Relaxed structures from a DFT study of the ligand transfer F* + Si(CH3)3(NMe2) → NMe2* + SiF(CH3)3, which hands NMe2 to a top In atom (originally bonded to 3 O and 3 F) on fluorinated bixbyite In2O3(111), with 3.4 F per nm²

They can include metastable forms and reference structures, such as a clean host or a free molecule. Learned potentials proposed many of the starting structures, and made any amorphous part.

A slab (C5F12H15In48NO66Si), relaxed in r2SCAN+rVV10 with the first 43 atoms held:
148
Lattice="14.3236 0 0 -7.1618 12.4046 0 0 0 27.5" pbc="T T F"
F 4.151 0.143 6.001
F 12.12 3.526 6
F 5.206 8.733 6
F -0.077 6.39 6.285
F 1.662 9.144 6.285
F -1.592 9.274 6.285
O 3.451 6.006 6.653
O -3.689 6.41 6.653
O 0.23 12.391 6.653
O 8.844 3.03 6.839
O 5.36 3.228 6.839
O 7.274 6.145 6.839
O 10.521 0.148 6.889
O 2.026 3.216 6.889
O 8.93 9.039 6.889
In -1.907 5.341 7.19
In 3.485 8.084 7.189
In -1.586 11.382 7.19
In 3.672 1.929 7.34
In 7.034 1.99 7.258
In 10.812 2.217 7.339
In 9.079 5.097 7.258
In 5.366 5.315 7.258
In 6.993 8.256 7.339
In -0.003 8.269 7.433
In 1.715 5.209 7.535
In -3.512 8.311 7.535
In 1.789 11.287 7.535
In 0.351 2.24 7.654
In -5.401 10.977 7.653
In 5.042 11.591 7.654
O 1.878 0.639 7.798
O 12.827 1.309 7.797
O 6.772 10.455 7.797
O -0.246 4.362 8.107
O 3.502 10.012 8.106
O -3.265 10.432 8.107
O 5.278 0.785 8.201
O 11.001 4.179 8.202
O 5.2 7.438 8.201
O -1.668 7.31 8.318
O 1.661 7.307 8.317
O -0.001 10.191 8.318
O 7.307 2.252 9.329
O 5.423 4.942 9.337
O 8.718 5.212 9.326
O 10.55 1.855 9.534
O 3.476 2.341 9.548
O 7.446 8.214 9.53
O 1.937 4.874 9.719
O -3.911 8.29 9.707
O 1.967 11.657 9.702
O 0.294 2.016 9.84
O -5.564 11.144 9.837
O 5.258 11.643 9.821
In 12.533 1.35 10.135
In 6.875 10.178 10.137
In 2.057 0.877 10.188
In 5.415 1.294 10.204
In 10.502 4.055 10.209
In 5.56 7.057 10.204
In 0.027 4.123 10.342
In -3.586 10.331 10.309
In 3.572 10.34 10.302
In 7.154 4.143 10.355
In 8.754 1.213 10.462
In 3.803 4.201 10.518
In 1.771 6.928 10.473
In 8.898 6.984 10.461
In -2.059 7.394 10.469
In 0.269 10.499 10.466
O -0.307 6.227 10.788
O 1.892 9.038 10.767
O -1.606 9.533 10.786
O -1.909 3.399 10.932
O 5.173 9.031 10.923
O -3.259 12.371 10.925
O 6.871 0.057 11.126
O 10.837 5.938 11.122
O 3.76 6.411 11.129
O 5.593 3.054 11.375
O 8.885 3.337 11.376
O 6.997 6.036 11.376
O 12.613 0.929 12.248
O 7.16 10.463 12.271
O 1.674 0.976 12.355
O 9.119 0.855 12.463
O 3.308 4.061 12.547
O 9.028 7.484 12.464
O -3.888 10.22 12.516
O 3.622 10.667 12.499
O 0.29 3.926 12.598
O 1.475 7.02 12.767
O -1.868 7.629 12.829
O 0.376 10.227 12.814
In -0.338 6.032 12.974
In 2.108 9.103 12.955
In -1.762 9.692 12.968
In -1.7 3.045 13.083
In 5.364 9.405 13.087
In -3.651 12.358 13.077
In 7.143 12.393 13.103
In 7.328 0.018 13.319
In 3.539 6.09 13.297
In 10.649 6.35 13.315
In 10.839 0.183 13.425
In 5.261 3.179 13.447
In 8.74 9.301 13.442
In 8.971 2.962 13.455
In 7.295 6.289 13.456
In 1.905 2.976 13.721
O -2.033 5.05 13.725
O 3.791 8.156 13.751
O -1.774 11.62 13.759
O 7.068 2.124 13.884
O 8.972 5.056 13.882
O 5.489 5.247 13.88
O 3.748 1.818 14.005
O 10.898 2.253 14.013
O 6.919 8.309 14.006
F -0.157 1.825 14.274
F -5.615 11.36 14.336
F 5.497 11.499 14.307
F 2.213 5.079 14.636
F -4.14 8.135 14.649
F 1.958 11.917 14.638
H -0.664 5.043 15.547
H 2.73 0.845 15.968
H 0.958 0.751 16.052
H 12.727 2.22 16.126
H 3.868 2.915 16.061
N 1.77 2.713 16.164
H 0.786 5.759 16.307
C 1.837 1.255 16.44
C -0.081 5.12 16.47
H 3.019 4.383 16.598
C 3.045 3.299 16.665
C -1.117 2.323 17.098
Si 0.377 3.434 17.106
H -0.738 5.593 17.207
H 1.906 1.065 17.518
H 13.42 1.323 17.48
H 3.222 2.996 17.701
H 12.475 2.776 17.774
C 0.938 3.599 18.886
H 1.696 4.371 19.021
H 1.324 2.667 19.303
H 0.07 3.884 19.486

A slab (C5F12H15In48NO66Si), relaxed in r2SCAN+rVV10 with the first 43 atoms held:
148
Lattice="14.3236 0 0 -7.1618 12.4046 0 0 0 27.5" pbc="T T F"
F 4.151 0.143 6.001
F 12.12 3.526 6
F 5.206 8.733 6
F -0.077 6.39 6.285
F 1.662 9.144 6.285
F -1.592 9.274 6.285
O 3.451 6.006 6.653
O -3.689 6.41 6.653
O 0.23 12.391 6.653
O 8.844 3.03 6.839
O 5.36 3.228 6.839
O 7.274 6.145 6.839
O 10.521 0.148 6.889
O 2.026 3.216 6.889
O 8.93 9.039 6.889
In -1.907 5.341 7.19
In 3.485 8.084 7.189
In -1.586 11.382 7.19
In 3.672 1.929 7.34
In 7.034 1.99 7.258
In 10.812 2.217 7.339
In 9.079 5.097 7.258
In 5.366 5.315 7.258
In 6.993 8.256 7.339
In -0.003 8.269 7.433
In 1.715 5.209 7.535
In -3.512 8.311 7.535
In 1.789 11.287 7.535
In 0.351 2.24 7.654
In -5.401 10.977 7.653
In 5.042 11.591 7.654
O 1.878 0.639 7.798
O 12.827 1.309 7.797
O 6.772 10.455 7.797
O -0.246 4.362 8.107
O 3.502 10.012 8.106
O -3.265 10.432 8.107
O 5.278 0.785 8.201
O 11.001 4.179 8.202
O 5.2 7.438 8.201
O -1.668 7.31 8.318
O 1.661 7.307 8.317
O -0.001 10.191 8.318
O 7.328 2.226 9.337
O 5.446 4.945 9.326
O 8.716 5.203 9.329
O 10.555 1.841 9.548
O 3.483 2.342 9.529
O 7.438 8.21 9.534
O 1.933 4.873 9.706
O -3.921 8.28 9.702
O 1.969 11.646 9.719
O 0.288 2.016 9.837
O -5.555 11.138 9.821
O 5.264 11.653 9.84
In 2.068 0.866 10.137
In 6.884 10.18 10.135
In 5.429 1.287 10.204
In 12.531 1.344 10.189
In 10.49 4.043 10.204
In 5.556 7.069 10.209
In 0.003 4.135 10.309
In -3.583 10.329 10.302
In 3.573 10.368 10.342
In 7.154 4.125 10.355
In 8.779 1.194 10.52
In 3.821 4.215 10.46
In 1.784 6.926 10.469
In 8.891 6.976 10.462
In -2.07 7.389 10.467
In 0.272 10.476 10.473
O -0.296 6.248 10.786
O 1.918 9.027 10.788
O -1.616 9.526 10.768
O -1.927 3.399 10.924
O 5.169 9.054 10.931
O -3.249 12.37 10.922
O 6.888 0.051 11.13
O 10.834 5.923 11.127
O 3.758 6.416 11.12
O 5.594 3.042 11.377
O 8.877 3.316 11.375
O 6.987 6.027 11.376
O 7.206 10.461 12.249
O 1.679 0.968 12.271
O 12.639 0.965 12.356
O 9.148 0.833 12.549
O 0.25 3.928 12.517
O 3.324 4.076 12.462
O 9.019 7.471 12.463
O -3.892 10.209 12.498
O 3.613 10.693 12.599
O 1.484 6.974 12.829
O -1.888 7.618 12.814
O 0.342 10.174 12.769
In -0.355 6.034 12.969
In 2.103 9.097 12.974
In -1.78 9.68 12.955
In -1.72 3.067 13.075
In 5.371 9.411 13.083
In -3.669 12.348 13.087
In -7.147 12.397 13.104
In 7.277 0.019 13.298
In 3.496 6.047 13.314
In 10.639 6.339 13.32
In 1.895 2.919 13.443
In 8.934 2.968 13.447
In 8.741 9.297 13.425
In 5.226 3.173 13.456
In 7.268 6.29 13.455
In 10.789 0.164 13.725
O 3.802 8.117 13.719
O -2.019 5.06 13.759
O -1.802 11.61 13.752
O 7.03 2.129 13.881
O 8.945 5.061 13.883
O 5.455 5.242 13.88
O 3.665 1.839 14.006
O 10.87 2.34 14.002
O 6.92 8.314 14.013
F 0.133 1.86 14.339
F -5.551 11.415 14.308
F 5.65 11.361 14.277
F 2.185 4.753 14.648
F -4.143 8.143 14.639
F 1.656 11.782 14.64
H 3.217 9.314 15.533
H 12.211 1.971 15.964
H 13.189 0.49 16.062
H 9.855 1.912 16.063
N 11.084 0.2 16.17
H 6.145 10.104 16.179
H 1.837 10.183 16.265
C 12.308 0.997 16.443
C 2.83 9.772 16.449
H 9.01 0.438 16.587
C 9.933 1.006 16.665
Si 4.009 11.042 17.118
H 2.748 8.963 17.182
C 5.743 10.364 17.157
H 12.434 1.159 17.521
H 6.444 11.045 17.645
H 10.097 1.308 17.703
H 5.717 9.447 17.752
C 3.526 11.428 18.886
H 2.47 11.68 18.991
H 4.114 12.238 19.325
H 3.712 10.534 19.486

A slab (C5F12H15In48NO66Si), relaxed in r2SCAN+rVV10 with the first 43 atoms held:
148
Lattice="14.3236 0 0 -7.1618 12.4046 0 0 0 27.5" pbc="T T F"
F 4.151 0.143 6.001
F 12.12 3.526 6
F 5.206 8.733 6
F -0.077 6.39 6.285
F 1.662 9.144 6.285
F -1.592 9.274 6.285
O 3.451 6.006 6.653
O -3.689 6.41 6.653
O 0.23 12.391 6.653
O 8.844 3.03 6.839
O 5.36 3.228 6.839
O 7.274 6.145 6.839
O 10.521 0.148 6.889
O 2.026 3.216 6.889
O 8.93 9.039 6.889
In -1.907 5.341 7.19
In 3.485 8.084 7.189
In -1.586 11.382 7.19
In 3.672 1.929 7.34
In 7.034 1.99 7.258
In 10.812 2.217 7.339
In 9.079 5.097 7.258
In 5.366 5.315 7.258
In 6.993 8.256 7.339
In -0.003 8.269 7.433
In 1.715 5.209 7.535
In -3.512 8.311 7.535
In 1.789 11.287 7.535
In 0.351 2.24 7.654
In -5.401 10.977 7.653
In 5.042 11.591 7.654
O 1.878 0.639 7.798
O 12.827 1.309 7.797
O 6.772 10.455 7.797
O -0.246 4.362 8.107
O 3.502 10.012 8.106
O -3.265 10.432 8.107
O 5.278 0.785 8.201
O 11.001 4.179 8.202
O 5.2 7.438 8.201
O -1.668 7.31 8.318
O 1.661 7.307 8.317
O -0.001 10.191 8.318
O 7.329 2.226 9.338
O 5.445 4.949 9.327
O 8.716 5.2 9.33
O 10.552 1.84 9.548
O 3.482 2.345 9.527
O 7.435 8.208 9.534
O 1.934 4.875 9.707
O -3.921 8.279 9.701
O 1.97 11.646 9.723
O 0.288 2.016 9.835
O -5.554 11.138 9.819
O 5.264 11.65 9.839
In 2.07 0.867 10.13
In 6.883 10.177 10.132
In 5.427 1.289 10.203
In 12.53 1.344 10.187
In 10.491 4.041 10.206
In 5.555 7.069 10.21
In 0.002 4.134 10.31
In -3.583 10.328 10.301
In 3.574 10.369 10.345
In 7.155 4.124 10.358
In 8.778 1.194 10.524
In 3.82 4.217 10.462
In 1.783 6.926 10.469
In 8.892 6.974 10.461
In -2.069 7.388 10.466
In 0.272 10.474 10.472
O -0.294 6.248 10.786
O 1.919 9.028 10.792
O -1.614 9.523 10.767
O -1.928 3.398 10.928
O 5.165 9.053 10.94
O -3.249 12.37 10.922
O 6.887 0.049 11.126
O 10.836 5.921 11.125
O 3.758 6.425 11.129
O 5.584 3.048 11.368
O 8.88 3.313 11.383
O 6.986 6.025 11.377
O 7.219 10.45 12.237
O 1.683 0.978 12.262
O 12.638 0.961 12.344
O 0.25 3.928 12.515
O 3.32 4.086 12.466
O 9.022 7.465 12.462
O -3.889 10.204 12.492
O 9.138 0.833 12.559
O 3.61 10.698 12.611
O 1.483 6.974 12.833
O -1.886 7.614 12.815
O 0.34 10.175 12.773
In -0.355 6.027 12.969
In 2.102 9.098 12.977
In -1.784 9.675 12.955
In -1.716 3.053 13.085
In 5.366 9.405 13.093
In -3.674 12.347 13.086
In -7.139 12.394 13.073
In 7.267 0.014 13.292
In 3.492 6.059 13.322
In 10.641 6.334 13.316
In 1.891 2.922 13.444
In 5.212 3.18 13.447
In 8.742 9.293 13.416
In 8.942 2.963 13.46
In 7.27 6.285 13.455
In 10.77 0.165 13.738
O 7.011 2.128 13.845
O -2.021 5.052 13.759
O 3.784 8.134 13.764
O -1.807 11.606 13.75
O 8.948 5.056 13.887
O 5.45 5.247 13.882
O 3.659 1.84 14.006
O 10.883 2.32 14.028
O 6.92 8.307 14.006
F 5.697 11.347 14.243
F 0.114 1.861 14.327
F -5.535 11.426 14.289
F -4.139 8.149 14.634
F 2.17 4.747 14.652
F 1.643 11.784 14.666
H 13.086 0.458 15.848
H 8.191 1.987 15.776
H 5.024 10.633 16.131
N 11.036 0.013 16.168
H 9.711 2.872 16.155
H 3.263 10.389 16.171
H 12.088 1.846 16.296
C 12.267 0.787 16.48
C 8.941 2.201 16.544
C 4.087 10.995 16.546
H 0.768 11.35 16.697
Si 9.682 0.644 17.235
H 8.418 2.729 17.347
H 12.571 0.646 17.521
H 4.139 10.878 17.635
C 1.232 11.752 17.594
H 1.637 10.928 18.184
H 0.455 12.227 18.2
C 10.447 1.08 18.892
H 11.083 1.966 18.853
H 11.026 0.266 19.332
H 9.626 1.297 19.581

A slab (C2F11H6In48NO66), relaxed in r2SCAN+rVV10 with the first 43 atoms held:
134
Lattice="14.3236 0 0 -7.1618 12.4046 0 0 0 27.5" pbc="T T F"
F 4.151 0.143 6.001
F 12.12 3.526 6
F 5.206 8.733 6
F -0.077 6.39 6.285
F 1.662 9.144 6.285
F -1.592 9.274 6.285
O 3.451 6.006 6.653
O -3.689 6.41 6.653
O 0.23 12.391 6.653
O 8.844 3.03 6.839
O 5.36 3.228 6.839
O 7.274 6.145 6.839
O 10.521 0.148 6.889
O 2.026 3.216 6.889
O 8.93 9.039 6.889
In -1.907 5.341 7.19
In 3.485 8.084 7.189
In -1.586 11.382 7.19
In 3.672 1.929 7.34
In 7.034 1.99 7.258
In 10.812 2.217 7.339
In 9.079 5.097 7.258
In 5.366 5.315 7.258
In 6.993 8.256 7.339
In -0.003 8.269 7.433
In 1.715 5.209 7.535
In -3.512 8.311 7.535
In 1.789 11.287 7.535
In 0.351 2.24 7.654
In -5.401 10.977 7.653
In 5.042 11.591 7.654
O 1.878 0.639 7.798
O 12.827 1.309 7.797
O 6.772 10.455 7.797
O -0.246 4.362 8.107
O 3.502 10.012 8.106
O -3.265 10.432 8.107
O 5.278 0.785 8.201
O 11.001 4.179 8.202
O 5.2 7.438 8.201
O -1.668 7.31 8.318
O 1.661 7.307 8.317
O -0.001 10.191 8.318
O 7.313 2.246 9.32
O 5.478 4.96 9.318
O 8.737 5.22 9.328
O 10.561 1.849 9.538
O 3.471 2.34 9.546
O 7.451 8.239 9.544
O 1.927 4.864 9.716
O -3.909 8.289 9.704
O 1.962 11.645 9.698
O 0.289 2.015 9.842
O -5.561 11.145 9.839
O 5.255 11.643 9.825
In 2.038 0.868 10.183
In 5.408 1.288 10.209
In 12.532 1.338 10.185
In 10.529 4.043 10.223
In 5.585 7.09 10.208
In 6.884 10.21 10.184
In -0.014 4.12 10.325
In -3.581 10.334 10.309
In 3.567 10.325 10.298
In 8.751 1.204 10.441
In 7.184 4.142 10.353
In 3.849 4.238 10.408
In 1.776 6.915 10.468
In 8.904 6.989 10.464
In -2.059 7.393 10.469
In 0.265 10.487 10.466
O -0.303 6.221 10.797
O 1.873 9.016 10.77
O -1.611 9.525 10.787
O 5.2 9.057 10.949
O -3.292 12.387 10.946
O -1.909 3.372 10.999
O 6.843 0.031 11.115
O 10.852 5.932 11.13
O 3.769 6.461 11.095
O 5.632 3.046 11.357
O 8.895 3.332 11.367
O 7.006 6.039 11.376
O 12.595 0.887 12.295
O 7.176 10.538 12.344
O 9.069 0.832 12.433
O 1.615 1.002 12.377
O 3.437 4.15 12.413
O 9.044 7.489 12.464
O -3.883 10.211 12.501
O 3.565 10.644 12.463
O 0.293 3.885 12.57
O 1.492 6.958 12.813
O -1.864 7.613 12.831
O 0.357 10.2 12.821
In -0.35 6.012 12.976
In 2.092 9.079 12.955
In -1.774 9.679 12.975
In 5.357 9.422 13.112
In -3.671 12.342 13.107
In -1.672 2.978 13.227
In 7.304 0.004 13.311
In 14.26 0.019 13.319
In 2.037 2.986 13.306
In 3.56 6.097 13.302
In 10.663 6.336 13.322
In 10.784 0.157 13.373
In 8.944 2.968 13.443
In 5.313 3.204 13.434
In 8.747 9.312 13.44
In 7.312 6.309 13.453
O -2.002 5.029 13.769
O 3.786 8.152 13.756
O -1.79 11.613 13.764
O 3.746 1.869 13.931
O 7.065 2.114 13.891
O 8.976 5.063 13.876
O 5.507 5.265 13.882
O 10.817 2.234 13.977
O 6.93 8.319 14.002
F 5.361 11.309 14.327
F -5.464 11.405 14.373
F 2.313 4.79 14.61
F -4.123 8.153 14.637
F 1.932 11.907 14.622
N -0.479 1.623 14.819
H 1.66 1.714 15.131
H 11.928 0.973 15.532
C 0.719 2.15 15.504
H 0.767 3.247 15.516
C 12.897 1.282 15.907
H 13.299 0.484 16.537
H 12.715 2.166 16.528
H 0.743 1.847 16.556
